Relaxed structures from a DFT study of these cases:
- the reaction O-H* + HfCl4 → O-HfCl3* + HCl on Cu2O(100) with 5.6 bridging OH per nm² (a model of copper's native oxide)
- the reaction HfCl4 → HfCl3* + Cl* (with one of the surface's OH pulled off it and onto the Hf) on Cu2O(100) with 5.6 bridging OH per nm² (a model of copper's native oxide)
- HfCl4 adsorbed on Cu2O(100) with 5.6 bridging OH per nm² (a model of copper's native oxide)

They can include metastable forms and reference structures, such as a clean host or a free molecule. Learned potentials proposed many of the starting structures, and made any amorphous part.

A slab (Cl4Cu64H16HfO40), relaxed in r2SCAN+rVV10 with the first 56 atoms held:
125
Lattice="11.9648 0 0 0 11.9648 0 0 0 27.5" pbc="T T F"
H 2.984 0.804 6.008
H 8.967 0.816 6.012
H 5.975 3.802 6.002
H 11.955 3.81 6.005
H 2.991 6.791 6.003
H 8.97 6.787 6
H -0.001 9.783 6.015
H 5.982 9.79 6.003
O 5.976 2.989 6.521
O 11.957 2.994 6.521
O 2.989 5.976 6.522
O 8.971 5.975 6.521
O 5.98 8.975 6.521
O 11.962 8.967 6.53
O 2.984 11.954 6.526
O 8.966 11.963 6.525
Cu 1.565 0.014 7.71
Cu 4.402 0.014 7.711
Cu 7.549 0.019 7.712
Cu 10.384 0.017 7.71
Cu 1.411 3.013 7.706
Cu 4.558 3.011 7.706
Cu 7.394 3.013 7.707
Cu 10.54 3.014 7.707
Cu 1.57 6.001 7.706
Cu 4.406 5.999 7.708
Cu 7.552 5.999 7.706
Cu 10.388 6.001 7.708
Cu 1.416 8.988 7.714
Cu 4.563 8.997 7.706
Cu 7.397 8.995 7.708
Cu 10.542 8.988 7.713
O 5.975 0.001 8.656
O 2.984 2.988 8.651
O 8.967 2.99 8.653
O 5.98 5.982 8.652
O 11.962 5.983 8.652
O 2.992 8.972 8.655
O 8.968 8.971 8.656
O 11.957 11.963 8.655
Cu 2.983 1.487 9.714
Cu 5.978 1.505 9.71
Cu 8.969 1.488 9.714
Cu 11.958 1.503 9.708
Cu 2.985 4.491 9.708
Cu 5.98 4.481 9.716
Cu 8.97 4.493 9.71
Cu 11.96 4.482 9.714
Cu 2.989 7.469 9.715
Cu 5.978 7.486 9.708
Cu 8.969 7.469 9.718
Cu 11.961 7.485 9.71
Cu 2.986 10.476 9.71
Cu 5.977 10.464 9.718
Cu 8.969 10.476 9.71
Cu 11.958 10.46 9.715
O 2.938 0.002 10.789
O 0.029 2.985 10.786
O 5.909 2.99 10.795
O 2.999 5.981 10.789
O 8.909 5.979 10.787
O 6.071 8.97 10.784
O 11.951 8.966 10.795
O 9 11.961 10.796
Cu 4.441 0.018 11.847
Cu 7.486 0.023 11.846
Cu 7.423 2.968 11.838
Cu 10.474 2.962 11.819
Cu 1.494 5.978 11.842
Cu 10.42 5.951 11.825
Cu 1.5 8.957 11.84
Cu 4.554 8.994 11.815
Cu 1.491 3.057 11.903
Cu 4.441 3.071 11.91
Cu 4.446 5.992 11.92
Cu 7.426 5.96 11.874
Cu 7.547 8.98 11.885
Cu 10.511 8.952 11.938
Cu 1.455 11.892 11.876
Cu 10.469 11.872 11.908
O 8.957 2.947 12.85
O 3.04 8.99 12.841
O 5.961 0.047 12.875
O 11.933 5.939 12.857
O 2.963 3.214 13.004
O 5.949 5.955 12.971
O 9.014 8.986 13
O 11.96 11.729 12.988
Cu 11.843 4.348 13.803
Cu 8.917 4.502 13.821
Cu 2.982 7.385 13.759
Cu 0.033 7.551 13.759
Cu 6.027 10.446 13.827
Cu 2.953 10.576 13.793
Cu 8.941 1.409 13.852
Cu 11.895 1.378 13.857
Cu 2.9 1.598 13.864
Cu 5.899 1.588 13.87
Cu 5.953 4.392 13.926
Cu 8.935 7.389 13.894
Cu 6.022 7.546 13.872
Cu 0.251 10.161 13.943
Cu 8.913 10.558 13.939
Cu 2.737 4.786 13.953
O 2.731 0.089 14.89
O 11.665 2.867 14.904
O 8.81 5.921 14.988
O 6.159 9.01 14.965
O 8.806 0.036 15.078
O 5.799 2.973 15.087
O 0.288 8.739 15.243
O 2.731 6.205 15.251
H 9.559 5.899 15.603
H 5.428 9.018 15.602
H 3.318 0.054 15.655
H 9.538 0.062 15.704
H 0.301 2.923 15.657
H 6.539 2.946 15.706
H 3.567 6.087 15.732
H 11.419 8.838 15.731
Cl 11.767 5.795 16.368
Cl 3.25 9.149 16.359
Hf 1.516 7.481 16.734
Cl 2.77 6.273 18.312
Cl 0.243 8.705 18.29

A slab (Cl4Cu64H16HfO40), relaxed in r2SCAN+rVV10 with the first 56 atoms held:
125
Lattice="11.9648 0 0 0 11.9648 0 0 0 27.5" pbc="T T F"
H 2.984 0.804 6.008
H 8.967 0.816 6.012
H 5.975 3.802 6.002
H 11.955 3.81 6.005
H 2.991 6.791 6.003
H 8.97 6.787 6
H -0.001 9.783 6.015
H 5.982 9.79 6.003
O 5.976 2.989 6.521
O 11.957 2.994 6.521
O 2.989 5.976 6.522
O 8.971 5.975 6.521
O 5.98 8.975 6.521
O 11.962 8.967 6.53
O 2.984 11.954 6.526
O 8.966 11.963 6.525
Cu 1.565 0.014 7.71
Cu 4.402 0.014 7.711
Cu 7.549 0.019 7.712
Cu 10.384 0.017 7.71
Cu 1.411 3.013 7.706
Cu 4.558 3.011 7.706
Cu 7.394 3.013 7.707
Cu 10.54 3.014 7.707
Cu 1.57 6.001 7.706
Cu 4.406 5.999 7.708
Cu 7.552 5.999 7.706
Cu 10.388 6.001 7.708
Cu 1.416 8.988 7.714
Cu 4.563 8.997 7.706
Cu 7.397 8.995 7.708
Cu 10.542 8.988 7.713
O 5.975 0.001 8.656
O 2.984 2.988 8.651
O 8.967 2.99 8.653
O 5.98 5.982 8.652
O 11.962 5.983 8.652
O 2.992 8.972 8.655
O 8.968 8.971 8.656
O 11.957 11.963 8.655
Cu 2.983 1.487 9.714
Cu 5.978 1.505 9.71
Cu 8.969 1.488 9.714
Cu 11.958 1.503 9.708
Cu 2.985 4.491 9.708
Cu 5.98 4.481 9.716
Cu 8.97 4.493 9.71
Cu 11.96 4.482 9.714
Cu 2.989 7.469 9.715
Cu 5.978 7.486 9.708
Cu 8.969 7.469 9.718
Cu 11.961 7.485 9.71
Cu 2.986 10.476 9.71
Cu 5.977 10.464 9.718
Cu 8.969 10.476 9.71
Cu 11.958 10.46 9.715
O 0.036 2.986 10.789
O 5.948 2.986 10.792
O 3.034 5.976 10.784
O 8.948 5.978 10.788
O 0.008 8.974 10.795
O 5.971 8.974 10.791
O 2.946 11.962 10.786
O 8.947 11.963 10.789
Cu 10.48 2.992 11.82
Cu 10.45 6.012 11.847
Cu 7.429 11.943 11.833
Cu 1.529 3.032 11.872
Cu 4.468 3.024 11.885
Cu 7.445 2.983 11.864
Cu 1.538 5.999 11.852
Cu 4.508 5.975 11.889
Cu 7.471 5.973 11.885
Cu 1.51 8.927 11.864
Cu 4.482 8.931 11.873
Cu 7.464 8.979 11.87
Cu 10.473 8.978 11.866
Cu 1.516 11.946 11.929
Cu 10.444 11.954 11.86
Cu 4.343 11.934 11.968
O 8.981 2.999 12.876
O 0.011 6.038 12.872
O 2.994 8.931 12.936
O 8.972 8.988 12.924
O 11.945 11.929 12.916
O 5.923 11.956 12.89
O 2.996 3.03 12.967
O 5.994 5.952 12.973
Cu 2.787 1.204 13.657
Cu 2.805 10.719 13.705
Cu 8.953 1.444 13.844
Cu 6.111 1.583 13.799
Cu 11.918 4.482 13.827
Cu 8.975 4.559 13.848
Cu 0.07 1.544 13.852
Cu 5.924 4.375 13.912
Cu 3.029 4.6 13.901
Cu 3.019 7.37 13.895
Cu 8.943 7.415 13.872
Cu 0.045 7.548 13.904
Cu 5.988 7.535 13.904
Cu 0.031 10.367 13.888
Cu 5.985 10.406 13.863
Cu 8.974 10.558 13.872
O 11.77 3.02 14.911
O 8.927 0.031 15.018
O 8.87 5.974 15.023
O 6.064 8.99 15.028
O 5.815 2.925 15.076
O 3.173 5.988 15.105
O 11.927 8.954 15.075
O 3.641 1.364 15.456
H 4.32 2.082 15.466
H 9.705 0.046 15.592
H 9.617 5.983 15.634
H 5.309 9.022 15.63
H 0.387 3.056 15.689
H 0.727 9.022 15.663
H 6.5 2.962 15.754
H 2.462 5.955 15.757
Cl 2.992 10.365 15.969
Cl 0.118 0.071 16.647
Hf 2.417 0.724 16.853
Cl 1.833 2.998 17.37
Cl 3.468 0.27 18.867

A slab (Cl4Cu64H16HfO40), relaxed in r2SCAN+rVV10 with the first 56 atoms held:
125
Lattice="11.9648 0 0 0 11.9648 0 0 0 27.5" pbc="T T F"
H 2.984 0.804 6.008
H 8.967 0.816 6.012
H 5.975 3.802 6.002
H 11.955 3.81 6.005
H 2.991 6.791 6.003
H 8.97 6.787 6
H -0.001 9.783 6.015
H 5.982 9.79 6.003
O 5.976 2.989 6.521
O 11.957 2.994 6.521
O 2.989 5.976 6.522
O 8.971 5.975 6.521
O 5.98 8.975 6.521
O 11.962 8.967 6.53
O 2.984 11.954 6.526
O 8.966 11.963 6.525
Cu 1.565 0.014 7.71
Cu 4.402 0.014 7.711
Cu 7.549 0.019 7.712
Cu 10.384 0.017 7.71
Cu 1.411 3.013 7.706
Cu 4.558 3.011 7.706
Cu 7.394 3.013 7.707
Cu 10.54 3.014 7.707
Cu 1.57 6.001 7.706
Cu 4.406 5.999 7.708
Cu 7.552 5.999 7.706
Cu 10.388 6.001 7.708
Cu 1.416 8.988 7.714
Cu 4.563 8.997 7.706
Cu 7.397 8.995 7.708
Cu 10.542 8.988 7.713
O 5.975 0.001 8.656
O 2.984 2.988 8.651
O 8.967 2.99 8.653
O 5.98 5.982 8.652
O 11.962 5.983 8.652
O 2.992 8.972 8.655
O 8.968 8.971 8.656
O 11.957 11.963 8.655
Cu 2.983 1.487 9.714
Cu 5.978 1.505 9.71
Cu 8.969 1.488 9.714
Cu 11.958 1.503 9.708
Cu 2.985 4.491 9.708
Cu 5.98 4.481 9.716
Cu 8.97 4.493 9.71
Cu 11.96 4.482 9.714
Cu 2.989 7.469 9.715
Cu 5.978 7.486 9.708
Cu 8.969 7.469 9.718
Cu 11.961 7.485 9.71
Cu 2.986 10.476 9.71
Cu 5.977 10.464 9.718
Cu 8.969 10.476 9.71
Cu 11.958 10.46 9.715
O 5.97 2.991 10.788
O 11.941 2.99 10.79
O 3.056 5.977 10.787
O 8.995 5.977 10.794
O 5.967 8.971 10.788
O 11.904 8.97 10.795
O 2.97 11.962 10.791
O 8.989 11.961 10.787
Cu 1.557 5.982 11.843
Cu 1.446 8.977 11.848
Cu 4.46 8.975 11.844
Cu 4.473 0.007 11.853
Cu 7.497 0.002 11.853
Cu 1.476 2.984 11.854
Cu 4.476 2.99 11.86
Cu 7.453 2.989 11.871
Cu 10.447 2.97 11.865
Cu 4.552 5.975 11.866
Cu 7.559 5.975 11.94
Cu 10.5 5.978 11.851
Cu 7.433 8.945 11.894
Cu 10.417 8.957 11.883
Cu 1.484 11.959 11.874
Cu 10.46 11.96 11.887
O 5.991 0.022 12.894
O 2.975 2.984 12.919
O 8.948 2.999 12.934
O 0.052 5.986 12.896
O 2.952 8.983 12.898
O 6.039 5.992 12.96
O 8.924 8.893 12.965
O 11.958 11.96 12.951
Cu 0.083 4.405 13.836
Cu 9.173 4.629 13.775
Cu 0.058 7.56 13.848
Cu 5.809 7.593 13.848
Cu 2.949 1.414 13.874
Cu 8.94 1.407 13.859
Cu 0.003 1.569 13.894
Cu 5.903 1.573 13.869
Cu 5.902 4.408 13.884
Cu 3.001 4.556 13.868
Cu 9.142 7.295 13.855
Cu 2.994 7.415 13.858
Cu 5.847 10.439 13.861
Cu 11.944 10.388 13.895
Cu 2.938 10.549 13.862
Cu 8.937 10.483 13.881
O 5.744 2.982 15.043
O 11.906 3.014 15.039
O 2.94 5.989 15.029
O 11.856 8.95 15.05
O 5.588 9.027 15.007
O 8.85 11.932 15.014
O 9.558 5.933 15.142
O 2.852 11.96 15.053
H 10.533 5.979 15.203
H 3.709 5.992 15.614
H 9.593 11.945 15.63
H 3.623 11.954 15.634
H 0.678 3.017 15.662
H 6.476 2.976 15.677
H 0.616 8.947 15.686
H 6.252 8.977 15.705
Cl 6.938 6.427 16.459
Cl 8.689 3.042 16.733
Hf 8.933 5.325 17.166
Cl 11.217 5.87 17.52
Cl 8.375 5.467 19.422

A slab (Cl4Cu64H16HfO40), relaxed in r2SCAN+rVV10 with the first 56 atoms held:
125
Lattice="11.9648 0 0 0 11.9648 0 0 0 27.5" pbc="T T F"
H 2.984 0.804 6.008
H 8.967 0.816 6.012
H 5.975 3.802 6.002
H 11.955 3.81 6.005
H 2.991 6.791 6.003
H 8.97 6.787 6
H -0.001 9.783 6.015
H 5.982 9.79 6.003
O 5.976 2.989 6.521
O 11.957 2.994 6.521
O 2.989 5.976 6.522
O 8.971 5.975 6.521
O 5.98 8.975 6.521
O 11.962 8.967 6.53
O 2.984 11.954 6.526
O 8.966 11.963 6.525
Cu 1.565 0.014 7.71
Cu 4.402 0.014 7.711
Cu 7.549 0.019 7.712
Cu 10.384 0.017 7.71
Cu 1.411 3.013 7.706
Cu 4.558 3.011 7.706
Cu 7.394 3.013 7.707
Cu 10.54 3.014 7.707
Cu 1.57 6.001 7.706
Cu 4.406 5.999 7.708
Cu 7.552 5.999 7.706
Cu 10.388 6.001 7.708
Cu 1.416 8.988 7.714
Cu 4.563 8.997 7.706
Cu 7.397 8.995 7.708
Cu 10.542 8.988 7.713
O 5.975 0.001 8.656
O 2.984 2.988 8.651
O 8.967 2.99 8.653
O 5.98 5.982 8.652
O 11.962 5.983 8.652
O 2.992 8.972 8.655
O 8.968 8.971 8.656
O 11.957 11.963 8.655
Cu 2.983 1.487 9.714
Cu 5.978 1.505 9.71
Cu 8.969 1.488 9.714
Cu 11.958 1.503 9.708
Cu 2.985 4.491 9.708
Cu 5.98 4.481 9.716
Cu 8.97 4.493 9.71
Cu 11.96 4.482 9.714
Cu 2.989 7.469 9.715
Cu 5.978 7.486 9.708
Cu 8.969 7.469 9.718
Cu 11.961 7.485 9.71
Cu 2.986 10.476 9.71
Cu 5.977 10.464 9.718
Cu 8.969 10.476 9.71
Cu 11.958 10.46 9.715
O 2.973 0 10.788
O 0.053 2.991 10.789
O 5.974 2.989 10.793
O 3.002 5.977 10.787
O 8.93 5.978 10.79
O 5.928 8.967 10.792
O 11.943 8.97 10.794
O 8.992 11.962 10.788
Cu 7.488 2.97 11.838
Cu 10.509 2.988 11.836
Cu 10.445 5.992 11.831
Cu 7.491 11.915 11.846
Cu 1.493 0.027 11.878
Cu 10.478 0.009 11.875
Cu 1.539 3.004 11.881
Cu 4.507 2.996 11.899
Cu 4.434 5.94 11.939
Cu 1.508 6.015 11.855
Cu 7.438 5.982 11.868
Cu 1.46 8.996 11.886
Cu 4.425 8.992 11.855
Cu 7.42 8.963 11.864
Cu 10.436 8.979 11.855
Cu 4.46 11.95 11.868
O 9.001 2.971 12.884
O 11.952 6.022 12.883
O 8.925 8.977 12.912
O 5.983 11.883 12.895
O 0.004 0.032 12.951
O 3.026 3.082 12.971
O 5.959 5.915 12.963
O 2.953 8.998 12.953
Cu 3.06 7.256 13.685
Cu 8.992 1.402 13.845
Cu 6.159 1.476 13.833
Cu 8.978 4.544 13.836
Cu 11.853 4.454 13.848
Cu 2.734 4.734 13.807
Cu 11.811 7.592 13.836
Cu 2.853 1.503 13.9
Cu 11.915 1.601 13.908
Cu 6.181 4.341 13.877
Cu 8.955 7.409 13.86
Cu 5.746 7.466 13.916
Cu 5.818 10.35 13.887
Cu 11.891 10.416 13.884
Cu 8.954 10.54 13.874
Cu 2.891 10.582 13.88
O 2.674 0.047 15.024
O 8.893 0 15.048
O 6.198 2.885 15.042
O 11.688 3.047 15.026
O 8.868 5.968 15.005
O 5.524 8.927 15.014
O 11.725 8.989 15.045
Cl 2.331 6.126 15.455
H 6.973 2.871 15.617
H 9.603 5.966 15.631
H 9.664 11.956 15.627
H 3.331 0.083 15.728
H 4.719 2.93 15.719
H 0.506 8.953 15.655
H 0.346 3.113 15.764
H 6.113 8.879 15.776
O 3.809 3.112 16.079
Cl 5.236 6.06 17.095
Hf 3.508 4.457 17.374
Cl 1.192 4.369 17.925
Cl 4.344 3.48 19.317

A slab (Cl4Cu64H16HfO40), relaxed in r2SCAN+rVV10 with the first 56 atoms held:
125
Lattice="11.9648 0 0 0 11.9648 0 0 0 27.5" pbc="T T F"
H 2.984 0.804 6.008
H 8.967 0.816 6.012
H 5.975 3.802 6.002
H 11.955 3.81 6.005
H 2.991 6.791 6.003
H 8.97 6.787 6
H -0.001 9.783 6.015
H 5.982 9.79 6.003
O 5.976 2.989 6.521
O 11.957 2.994 6.521
O 2.989 5.976 6.522
O 8.971 5.975 6.521
O 5.98 8.975 6.521
O 11.962 8.967 6.53
O 2.984 11.954 6.526
O 8.966 11.963 6.525
Cu 1.565 0.014 7.71
Cu 4.402 0.014 7.711
Cu 7.549 0.019 7.712
Cu 10.384 0.017 7.71
Cu 1.411 3.013 7.706
Cu 4.558 3.011 7.706
Cu 7.394 3.013 7.707
Cu 10.54 3.014 7.707
Cu 1.57 6.001 7.706
Cu 4.406 5.999 7.708
Cu 7.552 5.999 7.706
Cu 10.388 6.001 7.708
Cu 1.416 8.988 7.714
Cu 4.563 8.997 7.706
Cu 7.397 8.995 7.708
Cu 10.542 8.988 7.713
O 5.975 0.001 8.656
O 2.984 2.988 8.651
O 8.967 2.99 8.653
O 5.98 5.982 8.652
O 11.962 5.983 8.652
O 2.992 8.972 8.655
O 8.968 8.971 8.656
O 11.957 11.963 8.655
Cu 2.983 1.487 9.714
Cu 5.978 1.505 9.71
Cu 8.969 1.488 9.714
Cu 11.958 1.503 9.708
Cu 2.985 4.491 9.708
Cu 5.98 4.481 9.716
Cu 8.97 4.493 9.71
Cu 11.96 4.482 9.714
Cu 2.989 7.469 9.715
Cu 5.978 7.486 9.708
Cu 8.969 7.469 9.718
Cu 11.961 7.485 9.71
Cu 2.986 10.476 9.71
Cu 5.977 10.464 9.718
Cu 8.969 10.476 9.71
Cu 11.958 10.46 9.715
O 2.945 0.001 10.788
O 0.026 2.985 10.788
O 5.902 2.991 10.795
O 2.999 5.981 10.789
O 8.897 5.979 10.786
O 0.005 8.966 10.793
O 6.06 8.971 10.784
O 9.001 11.961 10.796
Cu 7.486 0.028 11.842
Cu 7.416 2.965 11.84
Cu 10.468 2.959 11.819
Cu 10.413 5.941 11.816
Cu 1.49 5.97 11.835
Cu 1.513 8.952 11.847
Cu 4.553 8.986 11.824
Cu 4.442 0.014 11.853
Cu 1.488 3.055 11.906
Cu 4.436 3.074 11.912
Cu 4.439 5.997 11.927
Cu 7.411 5.956 11.869
Cu 10.522 8.949 11.919
Cu 7.545 8.982 11.873
Cu 1.463 11.892 11.874
Cu 10.478 11.879 11.896
O 11.926 5.919 12.845
O 5.964 0.052 12.876
O 8.949 2.937 12.852
O 3.048 8.974 12.856
O 2.96 3.215 13.009
O 5.941 5.959 12.977
O 9.024 8.984 12.977
O 0.001 11.742 12.98
Cu 0.009 7.533 13.742
Cu 8.954 1.395 13.849
Cu 11.829 4.339 13.806
Cu 8.89 4.501 13.813
Cu 2.927 7.379 13.782
Cu 6.064 10.457 13.83
Cu 2.935 10.558 13.809
Cu 11.89 1.384 13.86
Cu 2.893 1.599 13.869
Cu 5.897 1.591 13.874
Cu 5.951 4.392 13.927
Cu 8.927 7.383 13.868
Cu 6.061 7.547 13.879
Cu 0.209 10.166 13.933
Cu 8.955 10.556 13.92
Cu 2.706 4.773 13.971
O 2.705 0.086 14.883
O 11.638 2.865 14.915
O 8.782 5.925 14.977
O 6.089 9.019 14.972
O 8.861 0.018 15.082
O 5.799 2.975 15.091
O 0.205 8.736 15.216
O 2.664 6.189 15.263
H 9.541 5.898 15.582
H 6.856 9.026 15.557
H 3.256 0.041 15.673
H 9.621 0.055 15.674
H 0.266 2.925 15.672
H 6.54 2.949 15.708
H 11.32 8.815 15.679
H 3.498 6.1 15.752
Cl 3.162 9.124 16.297
Cl 11.695 5.809 16.357
Hf 1.443 7.512 16.738
Cl 2.67 6.307 18.34
Cl 0.146 8.756 18.261

A slab (Cl4Cu64H16HfO40), relaxed in r2SCAN+rVV10 with the first 56 atoms held:
125
Lattice="11.9648 0 0 0 11.9648 0 0 0 27.5" pbc="T T F"
H 2.984 0.804 6.008
H 8.967 0.816 6.012
H 5.975 3.802 6.002
H 11.955 3.81 6.005
H 2.991 6.791 6.003
H 8.97 6.787 6
H -0.001 9.783 6.015
H 5.982 9.79 6.003
O 5.976 2.989 6.521
O 11.957 2.994 6.521
O 2.989 5.976 6.522
O 8.971 5.975 6.521
O 5.98 8.975 6.521
O 11.962 8.967 6.53
O 2.984 11.954 6.526
O 8.966 11.963 6.525
Cu 1.565 0.014 7.71
Cu 4.402 0.014 7.711
Cu 7.549 0.019 7.712
Cu 10.384 0.017 7.71
Cu 1.411 3.013 7.706
Cu 4.558 3.011 7.706
Cu 7.394 3.013 7.707
Cu 10.54 3.014 7.707
Cu 1.57 6.001 7.706
Cu 4.406 5.999 7.708
Cu 7.552 5.999 7.706
Cu 10.388 6.001 7.708
Cu 1.416 8.988 7.714
Cu 4.563 8.997 7.706
Cu 7.397 8.995 7.708
Cu 10.542 8.988 7.713
O 5.975 0.001 8.656
O 2.984 2.988 8.651
O 8.967 2.99 8.653
O 5.98 5.982 8.652
O 11.962 5.983 8.652
O 2.992 8.972 8.655
O 8.968 8.971 8.656
O 11.957 11.963 8.655
Cu 2.983 1.487 9.714
Cu 5.978 1.505 9.71
Cu 8.969 1.488 9.714
Cu 11.958 1.503 9.708
Cu 2.985 4.491 9.708
Cu 5.98 4.481 9.716
Cu 8.97 4.493 9.71
Cu 11.96 4.482 9.714
Cu 2.989 7.469 9.715
Cu 5.978 7.486 9.708
Cu 8.969 7.469 9.718
Cu 11.961 7.485 9.71
Cu 2.986 10.476 9.71
Cu 5.977 10.464 9.718
Cu 8.969 10.476 9.71
Cu 11.958 10.46 9.715
O 0.015 2.987 10.788
O 5.947 2.985 10.791
O 3.033 5.977 10.783
O 8.957 5.977 10.788
O 0.035 8.974 10.794
O 5.967 8.973 10.791
O 2.951 11.962 10.787
O 8.933 11.963 10.79
Cu 10.461 2.991 11.824
Cu 10.461 6.02 11.846
Cu 7.415 11.938 11.839
Cu 10.438 11.959 11.85
Cu 1.511 3.036 11.865
Cu 4.462 3.024 11.877
Cu 7.438 2.981 11.872
Cu 1.542 6.009 11.856
Cu 4.508 5.977 11.884
Cu 7.477 5.965 11.879
Cu 1.533 8.934 11.873
Cu 4.488 8.934 11.884
Cu 7.47 8.977 11.859
Cu 10.496 8.981 11.855
Cu 1.515 11.952 11.922
Cu 4.338 11.927 11.984
O 2.984 3.034 12.949
O 8.967 2.999 12.892
O 0.017 6.058 12.877
O 8.988 8.988 12.902
O 5.915 11.931 12.91
O 11.941 11.939 12.904
O 5.997 5.945 12.963
O 3.011 8.949 12.956
Cu 2.777 1.215 13.654
Cu 2.773 10.731 13.724
Cu 8.944 1.435 13.849
Cu 0.04 1.556 13.839
Cu 6.091 1.564 13.811
Cu 11.895 4.497 13.819
Cu 5.923 4.37 13.904
Cu 3.036 4.599 13.89
Cu 8.972 4.568 13.852
Cu 3.044 7.387 13.908
Cu 8.958 7.416 13.856
Cu 6.051 7.521 13.902
Cu 0.036 7.57 13.908
Cu 0.011 10.382 13.885
Cu 6.037 10.387 13.888
Cu 8.985 10.555 13.857
O 11.719 3.033 14.894
O 8.933 0.016 15.02
O 8.892 5.99 15.028
O 6.035 8.962 15.045
O 5.814 2.923 15.069
O 3.212 5.984 15.089
O 11.898 8.975 15.08
O 3.607 1.395 15.46
H 4.285 2.111 15.474
H 9.723 0.037 15.579
H 9.66 5.992 15.613
H 6.802 8.966 15.629
H 6.499 2.959 15.746
H 0.327 3.067 15.681
H 0.694 9.05 15.672
H 2.533 5.952 15.773
Cl 2.93 10.421 15.975
Cl 0.053 0.124 16.655
Hf 2.364 0.758 16.847
Cl 1.782 3.049 17.334
Cl 3.391 0.33 18.878

A slab (Cu64H16O40), relaxed in r2SCAN+rVV10 with the first 56 atoms held:
120
Lattice="11.9648 0 0 0 11.9648 0 0 0 27.5" pbc="T T F"
H 2.984 0.804 6.008
H 8.967 0.816 6.012
H 5.975 3.802 6.002
H 11.955 3.81 6.005
H 2.991 6.791 6.003
H 8.97 6.787 6
H -0.001 9.783 6.015
H 5.982 9.79 6.003
O 5.976 2.989 6.521
O 11.957 2.994 6.521
O 2.989 5.976 6.522
O 8.971 5.975 6.521
O 5.98 8.975 6.521
O 11.962 8.967 6.53
O 2.984 11.954 6.526
O 8.966 11.963 6.525
Cu 1.565 0.014 7.71
Cu 4.402 0.014 7.711
Cu 7.549 0.019 7.712
Cu 10.384 0.017 7.71
Cu 1.411 3.013 7.706
Cu 4.558 3.011 7.706
Cu 7.394 3.013 7.707
Cu 10.54 3.014 7.707
Cu 1.57 6.001 7.706
Cu 4.406 5.999 7.708
Cu 7.552 5.999 7.706
Cu 10.388 6.001 7.708
Cu 1.416 8.988 7.714
Cu 4.563 8.997 7.706
Cu 7.397 8.995 7.708
Cu 10.542 8.988 7.713
O 5.975 0.001 8.656
O 2.984 2.988 8.651
O 8.967 2.99 8.653
O 5.98 5.982 8.652
O 11.962 5.983 8.652
O 2.992 8.972 8.655
O 8.968 8.971 8.656
O 11.957 11.963 8.655
Cu 2.983 1.487 9.714
Cu 5.978 1.505 9.71
Cu 8.969 1.488 9.714
Cu 11.958 1.503 9.708
Cu 2.985 4.491 9.708
Cu 5.98 4.481 9.716
Cu 8.97 4.493 9.71
Cu 11.96 4.482 9.714
Cu 2.989 7.469 9.715
Cu 5.978 7.486 9.708
Cu 8.969 7.469 9.718
Cu 11.961 7.485 9.71
Cu 2.986 10.476 9.71
Cu 5.977 10.464 9.718
Cu 8.969 10.476 9.71
Cu 11.958 10.46 9.715
O -0.001 2.989 10.788
O 5.983 2.99 10.791
O 2.982 5.977 10.789
O 8.965 5.977 10.792
O 0.009 8.97 10.791
O 5.986 8.971 10.791
O 2.98 11.962 10.792
O 8.968 11.963 10.79
Cu 1.493 2.985 11.859
Cu 4.494 2.986 11.868
Cu 7.475 2.985 11.866
Cu 10.475 2.985 11.866
Cu 1.495 5.98 11.87
Cu 4.476 5.976 11.862
Cu 7.477 5.975 11.87
Cu 10.46 5.973 11.863
Cu 1.502 8.968 11.865
Cu 4.498 8.966 11.869
Cu 7.479 8.968 11.865
Cu 10.483 8.966 11.864
Cu 1.493 11.954 11.872
Cu 4.476 11.959 11.861
Cu 7.479 11.957 11.867
Cu 10.461 11.961 11.863
O 2.991 2.984 12.926
O 8.976 2.985 12.929
O 5.975 5.974 12.929
O 11.959 5.98 12.929
O 2.999 8.964 12.934
O 8.982 8.967 12.924
O 5.977 11.958 12.925
O 11.958 11.953 12.932
Cu 3.005 1.412 13.873
Cu 8.985 1.409 13.873
Cu 0.022 1.564 13.873
Cu 5.996 1.566 13.873
Cu 0.025 4.406 13.874
Cu 5.994 4.401 13.875
Cu 3.003 4.555 13.874
Cu 8.984 4.559 13.874
Cu 3.005 7.39 13.877
Cu 8.989 7.395 13.872
Cu 0.018 7.547 13.882
Cu 5.998 7.549 13.873
Cu 0.018 10.385 13.884
Cu 5.995 10.384 13.871
Cu 3.01 10.54 13.877
Cu 8.992 10.539 13.871
O 5.964 2.983 15.06
O 11.962 2.985 15.055
O 2.981 5.971 15.063
O 8.957 5.978 15.059
O 5.971 8.967 15.058
O 11.957 8.966 15.067
O 2.982 11.961 15.06
O 8.961 11.956 15.058
H 3.794 -0.001 15.583
H 0.805 2.983 15.585
H 6.773 2.984 15.587
H 3.795 5.97 15.58
H 9.77 5.976 15.58
H 0.8 8.965 15.595
H 6.781 8.969 15.583
H 9.775 11.957 15.576
